Relaxed point defects in Rb8Nb2O9 (P-1)

Each is one defect in a periodic cell, named by the atoms that it adds and removes. Nearby atoms may have rearranged, and its site needn't be the most stable one. Unless it was free, the lattice is the bulk crystal's, which may come from another functional.

One interstitial O atom (Nb2O10Rb8), relaxed in r2SCAN with the lattice free:
20
Lattice="1.4638 -6.6404 -0.1882 -7.062 -0.0195 0.3939 2.6097 3.7418 -9.6711" pbc="T T T"
O 3.342 -2.675 -9.551
Rb -2.212 -0.446 -8.994
Rb 1.485 -2.669 -7.701
O 1.532 0.65 -7.425
Rb -2.192 -3.658 -7.042
O -0.731 -1.19 -6.683
Nb 0.142 0.38 -6.209
O -1.155 1.718 -6.245
Rb -3.36 -0.062 -5.105
O -3.985 -2.901 -4.954
O 0.837 0.071 -4.523
Rb 0.212 -2.768 -4.372
Nb -3.29 -3.21 -3.268
O -1.993 -4.547 -3.232
O -2.417 -1.64 -2.794
Rb -0.957 0.828 -2.435
O -4.68 -3.48 -2.052
Rb -4.633 -0.161 -1.776
Rb -0.936 -2.384 -0.483
O -6.49 -0.155 0.074
